Relaxed point defects in SnZnRb2Te4 (I-42m)

Each is one defect in a periodic cell, named by the atoms that it adds and removes. Nearby atoms may have rearranged, and its site needn't be the most stable one. Unless it was free, the lattice is the bulk crystal's, which may come from another functional.

Zn in place of one Te atom (Rb12Sn6Te23Zn7, charge -1, atomic moments summing to 0.6 μB), relaxed in r2SCAN+rVV10:
48
Lattice="4.3934 4.3934 10.7585 -4.3934 -4.3934 10.7585 8.7868 -8.7868 0" pbc="T T T"
Te 5.892 -5.829 1.629
Te 2.953 -2.887 1.626
Zn 8.849 -8.711 3.469
Sn 4.425 -4.354 3.49
Te 7.403 -7.243 5.208
Te 1.527 -1.394 5.196
Te 5.883 -2.901 5.346
Te 2.965 -5.814 5.352
Rb 8.822 -4.458 7.137
Zn 4.42 -4.369 7.093
Sn -0.371 -0.37 7.121
Rb 4.305 0.023 7.119
Rb 4.467 -8.836 7.176
Rb -0.034 -4.334 7.153
Te 1.455 -7.345 8.837
Te 5.881 -5.853 8.843
Te 2.935 -2.902 8.836
Te 7.31 -1.476 8.953
Te 1.211 1.204 8.965
Te 6.971 -10.595 10.397
Rb 4.203 -8.54 10.722
Rb 0.233 -4.584 10.689
Rb 8.849 -4.502 10.709
Sn 4.428 -4.353 10.677
Rb 4.274 0.058 10.707
Sn 4.403 4.359 10.748
Zn 8.784 -8.781 10.954
Zn 5.827 -11.732 12.466
Te 5.921 -2.871 12.478
Te 3 -5.761 12.606
Te 2.898 2.893 12.617
Te 7.358 -7.168 12.691
Te 1.603 -1.435 12.689
Rb 4.443 -8.782 14.294
Rb -0.014 -4.328 14.28
Zn 4.504 -4.282 14.291
Rb 8.897 -4.292 14.337
Rb 4.494 0.108 14.323
Sn 0.079 0.081 14.428
Te 5.911 -5.828 15.997
Te 2.954 -2.88 15.999
Te -1.443 -1.444 16.159
Te 1.529 1.52 16.287
Sn 4.346 -4.442 17.815
Zn 8.792 -8.777 17.988
Te 1.466 -1.566 19.62
Te 7.253 -7.325 19.656
Zn 4.402 -4.381 21.399

Zn in place of one Rb atom (Rb11Sn6Te24Zn7, charge +1), loosely relaxed in r2SCAN+rVV10:
48
Lattice="4.3934 4.3934 10.7585 -4.3934 -4.3934 10.7585 8.7868 -8.7868 0" pbc="T T T"
Te 2.867 -2.83 1.8
Te 5.854 -5.982 1.897
Sn 4.373 -4.305 3.622
Zn 0.072 0.009 3.599
Te 7.358 -7.314 5.314
Te 1.511 -1.474 5.346
Te 5.934 -2.902 5.385
Te 3.004 -5.843 5.451
Rb 8.789 -4.442 7.087
Rb 0.065 -4.354 7.196
Zn 4.523 -4.385 7.199
Sn 0.006 -0.009 7.178
Rb 4.406 0.01 7.162
Rb 4.485 -8.782 7.345
Te 5.909 -5.874 8.948
Te 2.989 -2.93 8.903
Te 7.339 -1.503 9.005
Te 1.494 1.477 8.983
Te 7.337 -10.212 9.061
Te 1.501 -7.425 9.13
Zn 1.98 -9.762 10.205
Zn 8.803 -8.742 10.755
Rb 8.795 -4.468 10.765
Sn -4.364 -4.37 10.816
Sn 4.434 -4.408 10.761
Rb 0.063 -4.322 10.76
Rb 4.354 -0.007 10.76
Zn 8.384 0.098 10.783
Te 7.298 -7.276 12.461
Te 1.495 -1.436 12.527
Te 2.94 -5.803 12.612
Te -2.894 -2.905 12.579
Te 5.888 -2.918 12.607
Te 2.957 2.948 12.622
Rb 4.423 -8.767 14.059
Sn 8.794 -8.691 14.28
Zn 4.42 -4.374 14.347
Rb 8.763 -4.432 14.425
Rb 0.042 -4.316 14.356
Rb 4.425 0.001 14.364
Te 7.341 -10.19 16.132
Te 5.889 -5.872 16.114
Te 2.959 -2.873 16.143
Te 1.519 1.495 16.178
Zn 0.328 -0.267 17.705
Sn 4.404 -4.413 17.894
Te 7.337 -7.344 19.667
Te 1.5 -1.471 19.726

Zn in place of one Sn atom (Rb12Sn5Te24Zn7, charge -2), relaxed in r2SCAN+rVV10:
48
Lattice="4.3934 4.3934 10.7585 -4.3934 -4.3934 10.7585 8.7868 -8.7868 0" pbc="T T T"
Zn -0.003 -0.003 0.012
Te 5.864 -5.873 1.731
Te 2.924 -2.92 1.73
Zn 8.791 -8.779 3.465
Sn 4.388 -4.403 3.558
Te 7.313 -7.296 5.364
Te 2.921 -5.856 5.416
Te 5.86 -2.937 5.4
Te 1.475 -1.487 5.369
Rb 4.339 -8.866 7.183
Sn 8.778 -8.792 7.162
Rb -0.087 -4.449 7.193
Zn 4.394 -4.393 7.15
Rb 8.861 -4.334 7.194
Rb 4.457 0.068 7.185
Te 5.864 -5.879 8.89
Te 2.92 -2.909 8.887
Te 1.463 -7.337 8.985
Te -1.457 -1.458 9.021
Te 7.325 -1.459 9.004
Te 1.464 1.45 8.998
Sn 4.387 -4.398 10.716
Rb 4.405 -8.86 10.764
Rb -0.085 -4.375 10.757
Rb 8.876 -4.418 10.758
Zn 0.007 0.006 10.766
Rb 4.367 0.08 10.764
Te 7.32 -7.314 12.529
Te -2.945 -2.963 12.539
Te 5.871 -2.929 12.539
Te 1.467 -1.472 12.529
Te 2.918 -5.858 12.559
Te 2.958 2.957 12.553
Rb 4.439 -8.889 14.333
Rb -0.111 -4.351 14.336
Zn 4.397 -4.387 14.289
Rb 8.884 -4.436 14.335
Rb 4.353 0.096 14.33
Sn -0.008 -0.007 14.391
Te 5.848 -5.855 16.014
Te 2.939 -2.93 16.018
Te 7.339 -10.23 16.261
Te 1.439 1.433 16.25
Sn 4.388 -4.401 17.893
Zn -0.001 -0.001 18.125
Te 7.326 -7.32 19.782
Te 1.456 -1.471 19.784
Zn 4.398 -4.393 21.505

Zn in place of one Sn atom (Rb12Sn5Te24Zn7, charge -1, atomic moments summing to 0.6 μB), relaxed in r2SCAN+rVV10:
48
Lattice="4.3934 4.3934 10.7585 -4.3934 -4.3934 10.7585 8.7868 -8.7868 0" pbc="T T T"
Te 2.906 -2.922 1.748
Te 5.871 -5.868 1.75
Sn 4.384 -4.4 3.568
Zn 8.782 -8.786 3.723
Te 7.324 -7.296 5.428
Te 2.918 -5.848 5.429
Te 5.861 -2.943 5.406
Te 1.46 -1.494 5.421
Rb 4.361 -8.857 7.18
Rb -0.069 -4.431 7.183
Zn 4.396 -4.396 7.165
Rb 8.851 -4.353 7.182
Sn -0.005 -0.009 7.243
Rb 4.437 0.063 7.175
Te 5.873 -5.875 8.905
Te 2.913 -2.92 8.901
Te 1.465 -7.331 9
Te 7.317 -1.451 9.013
Te 1.477 1.471 9.034
Te 7.302 -10.254 9.056
Sn 4.389 -4.399 10.736
Rb 4.382 -8.901 10.753
Zn -0.002 -8.781 10.757
Rb -0.111 -4.41 10.752
Rb 8.901 -4.378 10.751
Zn 0.007 0.003 10.77
Rb 4.411 0.116 10.757
Te 7.329 -7.303 12.51
Te 1.461 -1.489 12.513
Te 2.916 -5.853 12.577
Te -3.118 -3.132 12.562
Te 5.866 -2.938 12.566
Te 3.119 3.12 12.551
Rb 4.434 -8.854 14.324
Rb -0.071 -4.362 14.337
Zn 4.392 -4.394 14.327
Rb 8.868 -4.417 14.337
Rb 4.364 0.072 14.329
Sn -0.004 -0.006 14.366
Te 5.865 -5.851 16.044
Te 2.917 -2.937 16.041
Te -1.471 -1.473 16.181
Te 1.469 1.467 16.168
Sn 4.389 -4.396 17.907
Zn 0.005 0 18.023
Te 7.339 -7.313 19.677
Te 1.45 -1.478 19.68
Zn -0.011 -0.013 21.272

Sn in place of one Te atom (Rb12Sn7Te23Zn6, charge -2), relaxed in r2SCAN+rVV10:
48
Lattice="4.3934 4.3934 10.7585 -4.3934 -4.3934 10.7585 8.7868 -8.7868 0" pbc="T T T"
Te 5.89 -5.827 1.69
Te 2.899 -2.956 1.684
Sn 4.366 -4.415 3.546
Zn 0.268 -0.193 3.549
Te 7.559 -7.297 5.083
Te 2.938 -5.886 5.438
Te 5.825 -2.935 5.402
Te 1.635 -1.611 5.363
Rb 8.785 -4.521 7.129
Sn -0.294 -0.338 7.142
Rb 4.58 -8.829 7.207
Rb -0.123 -4.352 7.247
Zn 4.367 -4.372 7.154
Rb 4.35 0.076 7.162
Te 1.449 -7.345 8.914
Te 5.861 -5.825 8.9
Te 2.88 -2.892 8.858
Te 7.297 -1.485 8.961
Te 1.28 1.274 8.974
Te -1.717 -1.829 9.863
Rb 4.271 -8.632 10.734
Rb 8.886 -4.458 10.719
Sn 4.379 -4.322 10.716
Rb 4.281 0.057 10.737
Sn 4.406 -12.974 10.796
Rb 0.092 -4.596 10.795
Zn -0.045 -0.054 10.822
Sn 5.865 -11.35 12.513
Te 5.911 -2.885 12.529
Te 7.368 -7.212 12.595
Te 2.961 -5.759 12.626
Te 1.528 -1.485 12.625
Te 2.989 2.937 12.591
Rb 4.365 -8.642 14.347
Rb -0.08 -4.401 14.333
Zn 4.481 -4.308 14.321
Rb 8.93 -4.333 14.343
Sn 8.814 -8.748 14.377
Rb 4.432 0.047 14.352
Te 5.929 -5.809 16.036
Te 2.931 -2.91 16.04
Te 7.31 -10.223 16.156
Te 1.499 1.49 16.214
Sn 4.368 -4.43 17.865
Zn 8.756 -8.775 17.951
Te 7.208 -7.292 19.553
Te 1.379 -1.482 19.699
Zn 4.386 -4.418 21.464

Sn in place of one Te atom (Rb12Sn7Te23Zn6, charge -1, atomic moments summing to 0.5 μB), relaxed in r2SCAN+rVV10:
48
Lattice="4.3934 4.3934 10.7585 -4.3934 -4.3934 10.7585 8.7868 -8.7868 0" pbc="T T T"
Te 5.855 -5.846 1.672
Te 2.939 -2.922 1.667
Sn 4.381 -4.398 3.54
Zn 8.42 -9.147 3.876
Te 7.32 -7.208 5.22
Te 1.554 -1.465 5.236
Te 2.918 -5.847 5.413
Te 5.847 -2.944 5.399
Zn 4.389 -4.399 7.143
Sn 8.522 -9.027 7.206
Rb 4.481 -8.858 7.192
Rb 8.821 -4.445 7.163
Rb -0.071 -4.307 7.2
Rb 4.338 0.031 7.163
Te 1.46 -7.341 8.875
Te 5.874 -5.87 8.884
Te 2.93 -2.91 8.889
Te 7.313 -1.469 8.961
Te 1.364 1.349 8.986
Te -1.709 -1.715 9.712
Rb 4.23 -8.637 10.734
Rb 0.172 -4.567 10.729
Rb 8.829 -4.459 10.724
Sn 4.42 -4.376 10.714
Rb 4.316 0.036 10.734
Zn 8.788 -8.781 10.797
Sn -4.239 -4.247 10.837
Sn -2.526 -2.535 12.349
Te 11.728 -5.837 12.535
Te 5.896 -2.897 12.528
Te 7.332 -7.268 12.591
Te 2.982 -5.807 12.609
Te 1.516 -1.463 12.591
Rb 4.384 -8.767 14.339
Rb 8.818 -4.354 14.324
Zn 4.459 -4.329 14.317
Rb 4.431 0.038 14.318
Rb 0.015 -4.421 14.359
Sn 0.021 0.019 14.394
Te 5.889 -5.853 16.034
Te 2.94 -2.89 16.029
Te -1.445 -1.45 16.215
Te 1.492 1.485 16.216
Sn 4.359 -4.424 17.847
Zn 0.002 -0.001 18.004
Te 7.293 -7.323 19.703
Te 1.456 -1.51 19.701
Zn 4.402 -4.383 21.442

Sn in place of one Rb atom (Rb11Sn7Te24Zn6, charge +1), relaxed in r2SCAN+rVV10:
48
Lattice="4.3934 4.3934 10.7585 -4.3934 -4.3934 10.7585 8.7868 -8.7868 0" pbc="T T T"
Te 5.833 -5.922 1.73
Te 2.939 -2.874 1.72
Zn 8.748 -8.716 3.563
Sn 4.43 -4.268 3.593
Te 7.315 -7.252 5.305
Te 1.464 -1.393 5.277
Te 3.009 -5.814 5.376
Te 5.911 -2.855 5.412
Sn 8.757 -8.762 7.154
Rb 4.483 -8.749 7.163
Zn 4.479 -4.386 7.171
Rb 8.768 -4.396 7.155
Rb 0.076 -4.343 7.163
Rb 4.378 -0.001 7.169
Te 5.864 -5.909 8.917
Te 2.967 -2.927 8.902
Te 7.296 -10.206 9.031
Te 10.245 -7.321 8.996
Te 7.333 -1.49 9.015
Te 1.606 -7.47 9.116
Sn 3.719 -9.391 10.75
Sn 4.393 -4.451 10.743
Rb 0.052 -4.348 10.744
Sn 4.414 4.295 10.748
Zn 8.763 -8.758 10.76
Rb 8.735 -4.467 10.752
Rb 4.366 -0.034 10.754
Zn 8.701 -0.018 10.759
Te 5.763 -11.586 12.464
Te 7.264 -7.324 12.489
Te 1.472 -1.428 12.522
Te 2.921 -5.868 12.613
Te 11.711 -5.859 12.601
Te 5.849 -2.962 12.577
Rb 4.424 -8.727 14.307
Sn 8.781 -8.724 14.331
Rb -0.006 -4.285 14.348
Rb 4.429 -0.02 14.331
Zn 4.42 -4.416 14.352
Rb 8.761 -4.413 14.352
Te 5.917 -5.886 16.092
Te 7.358 -10.161 16.246
Te 3.011 -2.907 16.168
Te 1.534 1.508 16.151
Zn 0.194 -0.009 17.865
Sn 4.465 -4.453 17.951
Te 7.325 -7.282 19.736
Te 1.537 -1.484 19.664

Sn in place of one Zn atom (Rb12Sn7Te24Zn5, charge +1, atomic moments summing to 0.6 μB), relaxed in r2SCAN+rVV10:
48
Lattice="4.3934 4.3934 10.7585 -4.3934 -4.3934 10.7585 8.7868 -8.7868 0" pbc="T T T"
Te 5.87 -5.877 1.757
Te 2.918 -2.905 1.757
Sn 4.388 -4.397 3.582
Sn 0.055 0.032 3.573
Te 2.924 -5.845 5.431
Te 5.856 -2.931 5.411
Te 7.253 -7.255 5.498
Te 1.533 -1.554 5.524
Rb 4.352 -8.824 7.185
Rb -0.043 -4.445 7.191
Zn 4.399 -4.387 7.165
Rb 8.795 -4.356 7.184
Rb 4.433 0.015 7.178
Sn 8.764 -8.806 7.293
Te 5.863 -5.867 8.9
Te 2.923 -2.909 8.891
Te 1.451 -7.332 8.995
Te 7.322 -1.45 9.019
Te 7.292 -10.263 9.096
Te 10.252 -7.319 9.051
Rb 4.331 -8.705 10.743
Rb 0.08 -4.456 10.732
Sn 4.383 -4.394 10.74
Rb 8.725 -4.361 10.739
Rb 4.421 -0.058 10.745
Zn 0.005 -8.783 10.754
Zn 0.006 0.005 10.805
Te 5.972 -11.599 12.357
Te 7.317 -7.298 12.52
Te 11.645 -5.911 12.459
Te 1.475 -1.48 12.525
Te 2.933 -5.847 12.604
Te 5.851 -2.936 12.581
Rb 4.391 -8.759 14.338
Sn 8.778 -8.791 14.343
Rb 0.02 -4.396 14.35
Zn 4.399 -4.387 14.334
Rb 8.745 -4.385 14.349
Rb 4.403 -0.038 14.345
Te 5.86 -5.869 16.087
Te 2.926 -2.916 16.084
Te 7.306 -10.26 16.174
Te 1.467 1.464 16.168
Sn 4.383 -4.401 17.915
Zn -0.002 -0.003 17.907
Te 7.298 -7.296 19.636
Te 1.48 -1.488 19.646
Sn 8.782 -8.781 21.406

One Rb vacancy (Rb31Sn16Te64Zn16, charge -1), relaxed in r2SCAN+rVV10:
127
Lattice="0 17.5736 0 -17.5736 0 0 -8.7868 8.7868 14.3446" pbc="T T T"
Rb -8.791 4.392 0.001
Rb -13.16 8.795 -0.001
Sn -8.788 8.785 0
Rb -4.402 8.792 0.002
Sn 0.002 8.782 -0.001
Rb -8.791 13.178 -0.001
Rb -0.002 13.179 -0.001
Rb -13.162 17.557 0.001
Sn -8.791 17.565 0.001
Rb -4.401 17.554 0.001
Sn -0.005 17.567 0
Te -2.952 2.901 1.695
Te -14.62 5.884 1.698
Te -11.713 11.715 1.746
Te -2.935 11.718 1.739
Te -14.638 14.648 1.746
Te -5.866 14.643 1.748
Te -16.071 1.41 1.821
Te -7.328 1.455 1.844
Te -11.692 2.928 1.756
Te -5.882 5.855 1.755
Te -1.499 7.373 1.833
Te -16.109 10.269 1.832
Te -7.326 10.256 1.841
Te -1.463 16.086 1.844
Te -10.251 7.329 1.851
Te -10.254 16.107 1.854
Rb -17.569 4.386 3.191
Sn -4.402 4.343 3.552
Sn -13.177 4.434 3.555
Rb -8.785 4.385 3.594
Zn -17.6 8.809 3.57
Rb -13.186 8.79 3.582
Zn -8.795 8.798 3.597
Rb -4.401 8.791 3.589
Rb -17.569 13.168 3.588
Sn -13.177 13.179 3.591
Rb -8.785 13.173 3.635
Sn -4.399 13.172 3.589
Zn -17.534 17.547 3.568
Rb -13.176 17.571 3.592
Zn -8.79 17.578 3.601
Rb -4.388 17.574 3.582
Te -16.127 7.316 5.296
Te -7.324 7.329 5.34
Te -19.053 10.266 5.342
Te -10.252 10.263 5.349
Te -16.093 16.087 5.342
Te -7.327 16.102 5.344
Te -19.015 19.036 5.293
Te -10.255 19.039 5.349
Te -20.503 5.832 5.372
Te -11.702 5.868 5.423
Te -14.639 11.719 5.442
Te -5.863 11.719 5.446
Te -20.506 14.641 5.429
Te -11.707 14.639 5.437
Te -14.64 20.522 5.386
Te -5.868 20.488 5.431
Rb -17.576 4.392 7.051
Zn -13.175 4.387 7.148
Zn -4.379 4.39 7.145
Rb -8.79 4.393 7.171
Rb -21.961 8.776 7.173
Sn -17.574 8.777 7.155
Rb -13.178 8.786 7.173
Sn -8.787 8.793 7.194
Zn -21.972 13.19 7.192
Rb -17.575 13.177 7.174
Zn -13.177 13.185 7.194
Rb -21.957 17.559 7.17
Sn -17.575 17.573 7.155
Rb -13.178 17.569 7.176
Sn -8.794 17.562 7.193
Rb -8.79 13.183 7.288
Te -14.651 5.851 8.901
Te -5.845 5.858 8.899
Te -20.496 11.7 8.912
Te -14.652 14.664 8.92
Te -20.491 20.497 8.903
Te -11.713 20.498 8.906
Te -19.034 7.313 9.006
Te -10.269 7.307 9.007
Te -16.104 10.238 9.001
Te -11.715 11.73 8.952
Te -5.857 14.638 8.959
Te -19.039 16.118 9.012
Te -16.108 19.04 8.997
Te -7.308 19.052 8.998
Te -7.343 10.25 9.057
Te -10.23 16.111 9.064
Sn -21.961 21.962 10.743
Rb -17.568 21.961 10.712
Sn -13.189 21.959 10.744
Rb -21.974 8.789 10.759
Zn -17.567 8.776 10.753
Rb -13.187 8.785 10.757
Zn -8.829 8.769 10.783
Sn -21.958 13.145 10.781
Rb -17.567 13.172 10.755
Sn -13.186 13.212 10.783
Rb -21.963 17.577 10.756
Zn -17.56 17.572 10.753
Rb -13.179 17.573 10.761
Zn -8.747 17.602 10.785
Rb -8.782 21.961 10.756
Rb -8.782 13.177 11.152
Te -19.035 10.243 12.497
Te -10.301 10.204 12.525
Te -16.107 16.105 12.504
Te -24.847 16.158 12.518
Te -19.032 19.043 12.497
Te -10.25 19.062 12.509
Te -24.896 24.876 12.503
Te -16.104 24.886 12.504
Te -14.664 11.713 12.592
Te -20.466 14.648 12.574
Te -11.735 14.658 12.636
Te -23.428 20.51 12.595
Te -14.657 20.501 12.593
Te -20.491 23.431 12.582
Te -11.722 23.427 12.582
Te -23.395 11.708 12.651
Zn -21.933 13.2 14.342
Zn -13.192 13.181 14.341
Zn -21.964 21.975 14.337
Zn -13.186 21.972 14.335
